Relaxed surfaces of KCu4Se2 (R-3m)

Miller indices refer to the conventional cell with roughly a = 4.1 Å, c = 26.3 Å. A slab's termination, or an adsorbate's site, needn't be the most stable one. Unless it was free, the lattice is the bulk crystal's, which may come from another functional.

A (10-14) slab (16 Cu, 4 K and 8 Se atoms), relaxed in r2SCAN with the first 12 atoms held:
28
Lattice="4.0805 0 0 0 10.1009 0 0 0 27.1185" pbc="T T F"
Cu 0 2.884 11.4
Se 2.04 4.302 11.984
K 0 6.804 11.996
Se 2.04 9.306 12.009
Cu 0 0.623 12.593
Cu 2.04 2.211 13.087
Cu 0 2.945 14.032
Cu 2.04 4.533 14.526
Se 0 0.854 15.134
Se 0 5.951 15.11
K 2.04 8.452 15.122
Cu 2.04 2.272 15.718
Se 0 1.545 7.245
Cu 0 9.463 8.063
Cu 2.04 0.903 8.314
K 2.04 4.57 8.578
Se 0 7.371 8.881
Cu 0 1.313 9.636
Cu 2.04 8.673 9.625
Cu 2.04 1.278 10.876
Cu 0 3.878 16.242
Cu 2.04 3.843 17.482
Cu 0 6.584 17.493
Se 2.04 7.885 18.237
K 0 0.585 18.541
Cu 0 4.253 18.804
Cu 2.04 5.794 19.056
Se 2.04 3.611 19.873

A (11-23) slab (48 Cu, 12 K and 24 Se atoms), relaxed in r2SCAN with the first 30 atoms held:
84
Lattice="9.24 0 0 1.802 14.02 0 0 0 27.4943" pbc="T T F"
Se 0.933 4.631 11.758
Se 1.834 11.641 11.758
Cu 1.582 2.172 11.977
Cu 2.483 9.182 11.977
Cu 3.318 6.699 12.238
Cu 4.219 13.709 12.238
Cu 3.219 4.337 12.284
Cu 4.12 11.347 12.284
Cu 4.054 1.854 12.546
Cu 4.955 8.864 12.546
Se 5.604 6.406 12.764
Se 6.505 13.416 12.764
K 7.438 3.795 13.256
K 8.339 10.805 13.256
Se 9.272 1.184 13.747
Se 10.173 8.194 13.747
Cu 1.582 5.735 13.966
Cu 2.483 12.745 13.966
Cu 2.417 3.252 14.227
Cu 3.318 10.262 14.227
Cu 2.318 0.89 14.274
Cu 3.219 7.9 14.274
Cu 4.054 5.417 14.535
Cu 4.955 12.427 14.535
Se 4.703 2.958 14.753
Se 5.604 9.968 14.753
K 6.537 0.347 15.245
K 7.438 7.357 15.245
Se 9.272 4.746 15.736
Se 10.173 11.756 15.736
Se 0.962 0.924 7.983
Se 3.366 11.002 7.983
Cu 2.726 8.82 8.125
Cu 4.741 13.641 8.148
Cu 3.55 6.412 8.225
Se 1.275 6.959 8.177
Cu 2.483 2.656 8.339
Se 7.059 13.172 8.348
K 8.413 3.884 8.405
Se 5.797 6.054 8.527
Cu 4.376 4.096 8.647
K 9.254 10.62 8.671
Cu 4.667 1.365 9.019
Cu 5.53 11.329 9.029
Cu 2.374 4.952 9.835
Cu 2.095 0.815 10.092
Cu 3.457 12.374 10.084
Cu 2.457 7.576 10.177
Cu 3.913 9.795 10.173
Cu 4.916 7.58 10.278
Cu 3.442 2.832 10.478
Cu 5.902 13.287 10.485
K 7.836 0.252 10.589
Se 6.397 9.678 10.585
Se 5.9 2.747 10.652
Cu 5.112 5.092 10.819
K 8.358 7.183 10.881
Cu 0.615 2.39 15.734
Cu 1.701 9.249 15.95
Cu 3.217 11.705 16.143
Cu 2.988 6.736 16.219
Cu 3.221 1.974 16.398
Cu 2.345 4.375 16.44
Cu 4.117 9.062 16.431
Se 5.394 13.547 16.728
Cu 1.32 0.201 16.782
K 7.462 10.834 17.194
Cu 0.856 6.304 17.285
K 6.612 4.019 17.625
Se 8.703 1.278 17.822
Cu 10.433 12.795 17.896
Cu 1.417 2.457 18.091
Se 9.701 8.393 18.147
Cu 2.483 10.363 18.051
Cu 3.672 5.593 18.242
Se 5.085 7.441 18.167
Cu 2.764 7.975 18.246
Cu 4.073 12.401 18.306
Se 3.464 3.333 18.598
Se 8.708 12.283 19.686
K 4.523 0.378 19.838
Cu 1.598 11.665 20.047
Se 3.762 10.997 20.059
K 6.903 9.416 20.337

A (10-17) slab (32 Cu, 8 K and 16 Se atoms), relaxed in r2SCAN with the first 14 atoms held:
56
Lattice="8.161 0 0 -2.0403 12.158 0 0 0 25.9477" pbc="T T F"
Se 2.04 7.214 12.342
Se 6.121 7.214 12.342
Cu 0 8.735 12.542
Cu 4.081 8.735 12.542
Cu 2.04 10.396 12.612
Cu 6.121 10.396 12.612
K 0 4.793 12.974
K 4.081 4.793 12.974
Cu 0 11.348 13.336
Cu 4.081 11.348 13.336
Cu 0 0.852 13.406
Cu 4.081 0.852 13.406
Se 2.04 2.372 13.605
Se 6.121 2.372 13.605
Se 4.097 8.496 7.15
Se -0.021 8.477 7.155
K 6.138 11.035 7.851
Cu 6.119 7.96 8.349
Cu 2.037 8.222 8.281
Cu 0.044 6.523 8.367
Cu 4.03 6.54 8.358
Cu -0.005 8.653 9.613
Cu 4.082 8.678 9.593
Se 0.015 4.773 9.741
Se 4.069 4.8 9.742
Cu 6.128 6.147 10.146
Cu 2.037 6.297 10.089
K 2.071 2.41 10.326
K 6.094 2.409 10.31
Cu 2.043 8.958 10.746
Cu 6.113 8.943 10.751
Se 0.005 0.036 10.936
Cu -0.006 10.703 10.928
Cu 4.088 10.707 10.934
Se 2.039 12.135 10.969
Se 0.001 9.609 14.979
Se 4.076 9.551 15.011
Cu 2.046 11.042 15.019
Cu 6.113 11.038 15.014
Cu 2.037 0.629 15.202
Cu 6.128 0.643 15.196
K 2.01 7.177 15.622
K 6.148 7.177 15.638
Cu 6.113 3.44 15.802
Cu 2.044 3.29 15.859
Se 0.011 4.787 16.205
Se 4.066 4.814 16.207
Cu 4.086 0.934 16.335
Cu -0.002 0.909 16.355
Cu 6.122 1.627 17.599
Cu 0.05 3.046 17.59
Cu 4.036 3.063 17.581
Cu 2.044 1.365 17.667
K 4.063 10.71 18.096
Se -0.017 1.091 18.798
Se 4.102 1.109 18.793

A (01-12) slab (32 Cu, 8 K and 16 Se atoms), relaxed in r2SCAN with the first 22 atoms held:
56
Lattice="8.161 0 0 0 9.24 0 0 0 29.554" pbc="T T F"
Cu 0 2.417 12.635
Cu 4.081 2.417 12.635
Se 2.04 0.032 13.225
Se 6.121 0.032 13.225
Se 0 4.703 13.238
Se 4.081 4.703 13.238
Cu 2.04 2.318 13.828
Cu 6.121 2.318 13.828
Cu 0 0.681 14.614
Cu 4.081 0.681 14.614
K 2.04 6.537 14.94
K 6.121 6.537 14.94
Cu 0 3.153 15.266
Cu 4.081 3.153 15.266
Cu 2.04 1.516 16.052
Cu 6.121 1.516 16.052
Se 0 8.371 16.642
Se 4.081 8.371 16.642
Se 2.04 3.802 16.655
Se 6.121 3.802 16.655
Cu 0 1.417 17.245
Cu 4.081 1.417 17.245
K 0.017 7.993 7.347
Se 4.988 4.977 8.714
Se 2.006 0.69 8.976
Cu 7.195 5.204 9.017
Se 6.062 0.482 9.082
Se 1.294 5.381 9.254
Cu 6.108 3.001 9.502
Cu 2.024 3.106 9.458
Cu 4.058 1.537 9.907
Cu 8.113 1.509 9.854
Cu 4.079 3.851 10.625
K 3.932 7.505 10.632
Cu 0.029 3.787 10.694
K 8.114 7.679 11.246
Cu 6.141 1.518 11.379
Cu 2.033 1.579 11.363
Cu 2.067 4.032 12.046
Cu 6.124 3.987 12.012
Cu 6.156 8.881 17.847
Cu 1.977 9.02 17.976
Cu 6.119 2.354 18.431
Cu 1.984 2.426 18.563
K 4.012 5.563 18.673
K 0.182 5.51 18.862
Cu 4.086 8.911 19.34
Cu 4.151 2.062 19.683
Cu 0.076 8.825 19.861
Se 7.95 2.204 20
Cu 6.124 0.701 20.114
Se 6.132 7.592 20.2
Se 2.159 7.885 20.338
Cu 2.086 1.014 20.549
Se 2.816 3.348 20.977
K 5.873 4.072 21.914

A (10-14) slab (12 Cu, 3 K and 6 Se atoms), relaxed in r2SCAN with the first 7 atoms held:
21
Lattice="4.0805 0 0 0 10.1009 0 0 0 23.9927" pbc="T T F"
Cu 2.04 1.296 10.906
Cu 0 2.884 11.4
Se 2.04 4.302 11.984
K 0 6.804 11.996
Se 2.04 9.306 12.009
Cu 0 0.623 12.593
Cu 2.04 2.211 13.087
Se 0 1.646 7.204
Cu 0 9.567 8.004
Cu 2.04 1.026 8.309
K 2.04 4.612 8.653
Se 0 7.505 8.886
Cu 0 1.371 9.603
Cu 2.04 8.747 9.609
Cu 0 2.136 14.389
Cu 2.04 4.861 14.383
Se 0 6.103 15.107
K 2.04 8.996 15.34
Cu 2.04 2.481 15.684
Cu 0 4.041 15.989
Se 0 1.861 16.789

A (10-14) slab (12 Cu, 3 K and 6 Se atoms), relaxed in r2SCAN with the first 13 atoms held:
21
Lattice="4.0805 0 0 0 10.1009 0 0 0 23.9927" pbc="T T F"
Se 0 1.646 5.954
Cu 0 9.567 6.754
Cu 2.04 1.026 7.059
K 2.04 4.612 7.403
Se 0 7.505 7.636
Cu 0 1.371 8.353
Cu 2.04 8.747 8.359
Cu 2.04 1.296 9.656
Cu 0 2.884 10.15
Se 2.04 4.302 10.734
K 0 6.804 10.746
Se 2.04 9.306 10.759
Cu 0 0.623 11.343
Cu 2.04 2.2 11.913
Cu 2.04 4.85 13.138
Cu 0 2.055 13.207
Se 0 6.091 13.852
K 2.04 9.006 14.091
Cu 2.04 2.472 14.487
Cu 0 4.03 14.739
Se 0 1.872 15.605

A (10-14) slab with H added as an adsorbate (24 Cu, 1 H, 6 K and 12 Se atoms), relaxed in r2SCAN with the first 26 atoms held:
43
Lattice="8.161 0 0 0 10.1009 0 0 0 23.9927" pbc="T T F"
Se 0 1.646 5.954
Se 4.081 1.646 5.954
Cu 0 9.567 6.754
Cu 4.081 9.567 6.754
Cu 2.04 1.026 7.059
Cu 6.121 1.026 7.059
K 2.04 4.612 7.403
K 6.121 4.612 7.403
Se 0 7.505 7.636
Se 4.081 7.505 7.636
Cu 0 1.371 8.353
Cu 4.081 1.371 8.353
Cu 2.04 8.747 8.359
Cu 6.121 8.747 8.359
Cu 2.04 1.296 9.656
Cu 6.121 1.296 9.656
Cu 0 2.884 10.15
Cu 4.081 2.884 10.15
Se 2.04 4.302 10.734
Se 6.121 4.302 10.734
K 0 6.804 10.746
K 4.081 6.804 10.746
Se 2.04 9.306 10.759
Se 6.121 9.306 10.759
Cu 0 0.623 11.343
Cu 4.081 0.623 11.343
Cu 2.146 2.256 11.965
Cu 6.016 2.256 11.965
H 0 0.417 12.894
Cu 2.035 4.933 13.127
Cu 6.126 4.933 13.127
Cu 0 1.971 13.317
Cu 4.081 1.876 13.357
Se 4.081 6.131 13.844
Se 0 6.224 13.803
K 2.034 9.024 14.071
K 6.127 9.024 14.071
Cu 2.045 2.579 14.57
Cu 6.116 2.579 14.57
Cu 0 4.139 14.627
Cu 4.081 4.062 14.707
Se 4.081 1.963 15.719
Se 0 2.139 15.737

A (10-14) slab with CO added as an adsorbate (1 C, 24 Cu, 6 K, 1 O and 12 Se atoms), relaxed in r2SCAN with the first 26 atoms held:
44
Lattice="8.161 0 0 0 10.1009 0 0 0 23.9927" pbc="T T F"
Se 0 1.646 5.954
Se 4.081 1.646 5.954
Cu 0 9.567 6.754
Cu 4.081 9.567 6.754
Cu 2.04 1.026 7.059
Cu 6.121 1.026 7.059
K 2.04 4.612 7.403
K 6.121 4.612 7.403
Se 0 7.505 7.636
Se 4.081 7.505 7.636
Cu 0 1.371 8.353
Cu 4.081 1.371 8.353
Cu 2.04 8.747 8.359
Cu 6.121 8.747 8.359
Cu 2.04 1.296 9.656
Cu 6.121 1.296 9.656
Cu 0 2.884 10.15
Cu 4.081 2.884 10.15
Se 2.04 4.302 10.734
Se 6.121 4.302 10.734
K 0 6.804 10.746
K 4.081 6.804 10.746
Se 2.04 9.306 10.759
Se 6.121 9.306 10.759
Cu 0 0.623 11.343
Cu 4.081 0.623 11.343
Cu 1.86 2.202 11.857
Cu 6.311 2.229 11.872
Cu 4.076 2.538 12.794
Cu 2.26 4.43 13.081
Cu 5.874 4.416 13.21
Cu 8.127 3.336 13.558
Se 8.136 1.001 13.83
Se 8.112 5.657 13.982
K 2.075 8.526 14.016
Se 4.066 5.811 14.069
K 6.051 8.516 14.067
Cu 6.029 2.069 14.317
Cu 2.05 2.154 14.343
Cu 3.992 3.665 14.913
Se 4.06 1.337 15.341
Cu 1.524 4.518 15.362
C 1.807 4.254 17.116
O 2.036 4.016 18.206

A (10-14) slab (24 Cu, 6 K and 12 Se atoms), relaxed in r2SCAN with the first 26 atoms held:
42
Lattice="8.161 0 0 0 10.1009 0 0 0 23.9927" pbc="T T F"
Se 0 1.646 5.954
Se 4.081 1.646 5.954
Cu 0 9.567 6.754
Cu 4.081 9.567 6.754
Cu 2.04 1.026 7.059
Cu 6.121 1.026 7.059
K 2.04 4.612 7.403
K 6.121 4.612 7.403
Se 0 7.505 7.636
Se 4.081 7.505 7.636
Cu 0 1.371 8.353
Cu 4.081 1.371 8.353
Cu 2.04 8.747 8.359
Cu 6.121 8.747 8.359
Cu 2.04 1.296 9.656
Cu 6.121 1.296 9.656
Cu 0 2.884 10.15
Cu 4.081 2.884 10.15
Se 2.04 4.302 10.734
Se 6.121 4.302 10.734
K 0 6.804 10.746
K 4.081 6.804 10.746
Se 2.04 9.306 10.759
Se 6.121 9.306 10.759
Cu 0 0.623 11.343
Cu 4.081 0.623 11.343
Cu 2.172 2.157 11.937
Cu 5.983 2.162 11.938
Cu 4.073 3.726 12.439
Cu 2.05 5.076 13.099
Cu 6.107 5.07 13.095
Cu 4.083 1.538 13.5
Se 0.008 1.484 13.686
Cu 8.159 3.776 13.744
Se 4.079 6.172 13.929
Se 8.158 6.033 14.026
K 2.022 8.799 13.987
K 6.149 8.798 13.985
Cu 2.096 2.603 14.398
Cu 6.075 2.587 14.405
Cu 4.087 4.116 14.89
Se 4.086 2.014 15.817

A (10-14) slab with H added as an adsorbate (24 Cu, 1 H, 6 K and 12 Se atoms), relaxed in r2SCAN with the first 26 atoms held:
43
Lattice="8.161 0 0 0 10.1009 0 0 0 23.9927" pbc="T T F"
Se 0 1.646 5.954
Se 4.081 1.646 5.954
Cu 0 9.567 6.754
Cu 4.081 9.567 6.754
Cu 2.04 1.026 7.059
Cu 6.121 1.026 7.059
K 2.04 4.612 7.403
K 6.121 4.612 7.403
Se 0 7.505 7.636
Se 4.081 7.505 7.636
Cu 0 1.371 8.353
Cu 4.081 1.371 8.353
Cu 2.04 8.747 8.359
Cu 6.121 8.747 8.359
Cu 2.04 1.296 9.656
Cu 6.121 1.296 9.656
Cu 0 2.884 10.15
Cu 4.081 2.884 10.15
Se 2.04 4.302 10.734
Se 6.121 4.302 10.734
K 0 6.804 10.746
K 4.081 6.804 10.746
Se 2.04 9.306 10.759
Se 6.121 9.306 10.759
Cu 0 0.623 11.343
Cu 4.081 0.623 11.343
Cu 2.007 2.189 11.947
Cu 6.141 2.192 11.941
Cu 4.074 3.577 12.489
H 4.085 10.078 12.908
Cu 2.087 5.089 13.091
Cu 6.075 5.079 13.094
Cu 4.086 1.404 13.591
Se 0.013 1.521 13.658
Cu 0.006 3.804 13.726
Se 4.081 6.287 13.875
Se -0.001 6.05 14.003
K 1.996 8.795 14.007
K 6.172 8.793 14.006
Cu 2.165 2.733 14.356
Cu 6.021 2.719 14.355
Cu 4.102 4.271 14.882
Se 4.091 2.198 15.835

A (10-14) slab with H added as an adsorbate (24 Cu, 1 H, 6 K and 12 Se atoms), relaxed in r2SCAN with the first 26 atoms held:
43
Lattice="8.161 0 0 0 10.1009 0 0 0 23.9927" pbc="T T F"
Se 0 1.646 5.954
Se 4.081 1.646 5.954
Cu 0 9.567 6.754
Cu 4.081 9.567 6.754
Cu 2.04 1.026 7.059
Cu 6.121 1.026 7.059
K 2.04 4.612 7.403
K 6.121 4.612 7.403
Se 0 7.505 7.636
Se 4.081 7.505 7.636
Cu 0 1.371 8.353
Cu 4.081 1.371 8.353
Cu 2.04 8.747 8.359
Cu 6.121 8.747 8.359
Cu 2.04 1.296 9.656
Cu 6.121 1.296 9.656
Cu 0 2.884 10.15
Cu 4.081 2.884 10.15
Se 2.04 4.302 10.734
Se 6.121 4.302 10.734
K 0 6.804 10.746
K 4.081 6.804 10.746
Se 2.04 9.306 10.759
Se 6.121 9.306 10.759
Cu 0 0.623 11.343
Cu 4.081 0.623 11.343
Cu 2.278 2.235 11.934
Cu 6.072 2.112 11.971
Cu 4.258 3.743 12.447
Cu 2.059 4.839 13.173
Cu 6.207 5.003 13.246
Cu 4.061 1.519 13.481
Se 7.96 1.375 13.74
Se 0.012 6.1 13.906
Cu 0.037 3.74 14.048
Se 4.122 5.949 13.962
K 2.019 8.733 14.047
K 6.061 8.733 14.112
Cu 5.965 2.686 14.435
Cu 1.928 2.218 14.499
H 1.825 3.875 14.598
Cu 3.777 3.822 14.887
Se 4.031 1.623 15.788

A (10-14) slab (24 Cu, 6 K and 12 Se atoms), relaxed in HSE06+D4 with the first 26 atoms held:
42
Lattice="8.161 0 0 0 10.1009 0 0 0 23.9927" pbc="T T F"
Se 0 1.646 5.954
Se 4.081 1.646 5.954
Cu 0 9.567 6.754
Cu 4.081 9.567 6.754
Cu 2.04 1.026 7.059
Cu 6.121 1.026 7.059
K 2.04 4.612 7.403
K 6.121 4.612 7.403
Se 0 7.505 7.636
Se 4.081 7.505 7.636
Cu 0 1.371 8.353
Cu 4.081 1.371 8.353
Cu 2.04 8.747 8.359
Cu 6.121 8.747 8.359
Cu 2.04 1.296 9.656
Cu 6.121 1.296 9.656
Cu 0 2.884 10.15
Cu 4.081 2.884 10.15
Se 2.04 4.302 10.734
Se 6.121 4.302 10.734
K 0 6.804 10.746
K 4.081 6.804 10.746
Se 2.04 9.306 10.759
Se 6.121 9.306 10.759
Cu 0 0.623 11.343
Cu 4.081 0.623 11.343
Cu 2.142 2.185 11.978
Cu 6.017 2.187 11.978
Cu 4.078 3.828 12.388
Cu 2.018 5.204 13.005
Cu 6.14 5.202 13.004
Cu 8.16 3.72 13.442
Cu 4.081 1.604 13.506
Se 0.002 1.424 13.687
Se 4.08 6.113 13.908
K 2.007 8.717 13.933
K 6.152 8.718 13.932
Se 8.16 5.964 14.055
Cu 2.011 2.397 14.57
Cu 6.153 2.393 14.571
Cu 4.082 4.082 14.925
Se 4.082 1.98 15.846

A (10-14) slab with H added as an adsorbate (24 Cu, 1 H, 6 K and 12 Se atoms), relaxed in HSE06+D4 with the first 26 atoms held:
43
Lattice="8.161 0 0 0 10.1009 0 0 0 23.9927" pbc="T T F"
Se 0 1.646 5.954
Se 4.081 1.646 5.954
Cu 0 9.567 6.754
Cu 4.081 9.567 6.754
Cu 2.04 1.026 7.059
Cu 6.121 1.026 7.059
K 2.04 4.612 7.403
K 6.121 4.612 7.403
Se 0 7.505 7.636
Se 4.081 7.505 7.636
Cu 0 1.371 8.353
Cu 4.081 1.371 8.353
Cu 2.04 8.747 8.359
Cu 6.121 8.747 8.359
Cu 2.04 1.296 9.656
Cu 6.121 1.296 9.656
Cu 0 2.884 10.15
Cu 4.081 2.884 10.15
Se 2.04 4.302 10.734
Se 6.121 4.302 10.734
K 0 6.804 10.746
K 4.081 6.804 10.746
Se 2.04 9.306 10.759
Se 6.121 9.306 10.759
Cu 0 0.623 11.343
Cu 4.081 0.623 11.343
Cu 2.003 2.181 11.945
Cu 6.156 2.18 11.945
Cu 4.08 3.769 12.393
H 4.077 0.082 12.895
Cu 8.158 3.797 12.972
Cu 2.075 5.259 13.032
Cu 6.083 5.261 13.032
Cu 4.073 1.534 13.571
Se 0.002 1.547 13.69
Se 4.078 6.398 13.815
K 1.953 8.821 13.919
K 6.2 8.823 13.918
Se 8.159 5.909 14.058
Cu 2.02 2.772 14.416
Cu 6.139 2.763 14.414
Cu 4.084 4.407 14.842
Se 4.084 2.352 15.757
